Relaxed structures: Pmmn Cu3Al(100) on P63/mmc Ru(10-10)

2 cells of Cu3Al(100) on 4 of Ru(10-10), with [010] along [1-21-3]; the film is strained by +4.5% and −3.9% in the plane and −0.3% along its normal. The learned potential PET-MAD placed the film on the substrate, for up to three pairs of terminations. DFT then relaxed up to 6 Å on each side of the interface, with the rest of the substrate held and the rest of the film rigid, and the same atoms of each slab alone.

The interface (12 Al, 36 Cu and 40 Ru atoms), relaxed in r2SCAN+rVV10:
88
Lattice="2.6992 4.2669 0 -8.0975 4.2669 0 0 0 35.84" pbc="T T F"
Ru -5.397 3.196 6.757
Ru -2.698 3.196 6.757
Ru 0.001 3.196 6.757
Ru -5.397 7.463 6.757
Ru -1.348 1.063 7.419
Ru -6.746 5.33 7.419
Ru -4.047 5.33 7.419
Ru -1.348 5.33 7.419
Ru -4.05 3.199 8.942
Ru -1.35 3.199 8.942
Ru 1.349 3.199 8.942
Ru -4.05 7.466 8.942
Ru 0 1.065 9.712
Ru -5.399 5.332 9.712
Ru -2.699 5.332 9.712
Ru 0 5.331 9.712
Ru -5.399 3.2 11.296
Ru -2.7 3.2 11.296
Ru -0.001 3.2 11.296
Ru -5.399 7.466 11.296
Ru -1.353 1.064 12.065
Ru -6.746 5.333 12.064
Ru -4.046 5.332 12.058
Ru -1.353 5.332 12.058
Ru -4.048 3.197 13.647
Ru -1.35 3.203 13.642
Ru 1.349 3.197 13.646
Ru -4.05 7.46 13.643
Ru -0.002 1.065 14.388
Ru -5.401 5.328 14.385
Ru -2.699 5.331 14.4
Ru 0.005 5.333 14.389
Ru -5.402 3.194 15.94
Ru -2.696 3.199 15.94
Ru -0.023 3.193 15.922
Ru -5.377 7.465 15.92
Ru -1.35 1.054 16.659
Ru -6.748 5.339 16.651
Ru -4.056 5.329 16.656
Ru -1.344 5.328 16.661
Cu -4.031 3.203 18.287
Cu -1.342 3.178 18.297
Al 1.345 3.189 18.272
Cu -4.068 7.476 18.289
Al -2.699 5.356 18.799
Cu 0.005 1.042 18.865
Cu -5.405 5.289 18.855
Cu 0 5.333 18.868
Cu -0.011 3.037 20.543
Cu -5.384 7.282 20.536
Cu -5.398 3.016 20.551
Al -2.703 2.989 20.596
Cu -1.341 0.865 20.872
Al -6.745 5.142 20.888
Cu -4.037 5.146 20.861
Cu -1.372 5.125 20.881
Cu -4.067 3.435 22.77
Cu -1.327 3.418 22.774
Al 1.35 3.426 22.764
Cu -4.046 7.707 22.772
Cu -0.004 1.322 22.892
Cu -5.38 5.581 22.88
Al -2.702 5.588 22.884
Cu 0.003 5.598 22.867
Cu -1.345 0.769 24.908
Cu -5.393 2.902 24.908
Al -2.681 2.924 24.912
Cu -0.011 2.917 24.911
Al -6.729 5.057 24.912
Cu -4.059 5.051 24.911
Cu -1.328 5.053 24.907
Cu -5.377 7.186 24.907
Cu 0.002 1.341 26.961
Cu -4.047 3.474 26.961
Cu -1.332 3.474 26.974
Al 1.347 3.472 26.978
Cu -5.381 5.607 26.974
Al -2.702 5.605 26.978
Cu 0.005 5.631 26.968
Cu -4.044 7.764 26.968
Cu -1.334 0.808 29.019
Cu -5.383 2.942 29.019
Cu 0.002 2.946 29.039
Cu -4.047 5.079 29.039
Cu -1.336 5.082 29.027
Cu -5.385 7.215 29.027
Al -2.689 2.956 29.123
Al -6.738 5.09 29.123

The strained slab of Pmmn Cu3Al(100) alone (12 Al and 36 Cu atoms), relaxed in r2SCAN+rVV10:
48
Lattice="2.6992 4.2669 0 -8.0975 4.2669 0 0 0 24" pbc="T T F"
Al 1.352 3.392 6.748
Al -2.697 5.525 6.749
Cu -0.006 1.266 6.84
Cu -4.055 3.4 6.84
Cu -1.35 3.394 6.821
Cu -5.399 5.528 6.821
Cu -0.013 5.534 6.85
Cu -4.062 7.668 6.851
Cu -1.347 0.742 8.889
Cu -5.395 2.876 8.889
Al -2.685 2.892 8.886
Cu 0 2.897 8.887
Al -6.733 5.025 8.885
Cu -4.049 5.031 8.886
Cu -1.346 5.022 8.915
Cu -5.394 7.157 8.915
Cu -0.019 1.323 10.954
Al 1.341 3.449 10.958
Cu -4.068 3.457 10.955
Cu -1.332 3.45 10.961
Cu -5.381 5.584 10.961
Al -2.707 5.582 10.958
Cu 0.003 5.606 10.959
Cu -4.046 7.739 10.959
Cu -1.345 0.747 13.029
Cu -5.394 2.881 13.029
Al -2.681 2.902 13.033
Cu -0.011 2.896 13.031
Al -6.73 5.036 13.033
Cu -4.06 5.029 13.031
Cu -1.329 5.032 13.028
Cu -5.377 7.165 13.028
Cu 0.001 1.319 15.082
Cu -4.048 3.453 15.082
Cu -1.333 3.453 15.094
Al 1.346 3.45 15.099
Cu -5.381 5.586 15.094
Al -2.703 5.584 15.099
Cu 0.004 5.609 15.089
Cu -4.044 7.743 15.089
Cu -1.335 0.787 17.14
Cu -5.383 2.92 17.14
Cu -1.337 5.06 17.148
Cu -5.385 7.194 17.148
Al -2.689 2.934 17.244
Cu 0.001 2.925 17.16
Al -6.738 5.068 17.244
Cu -4.047 5.058 17.16
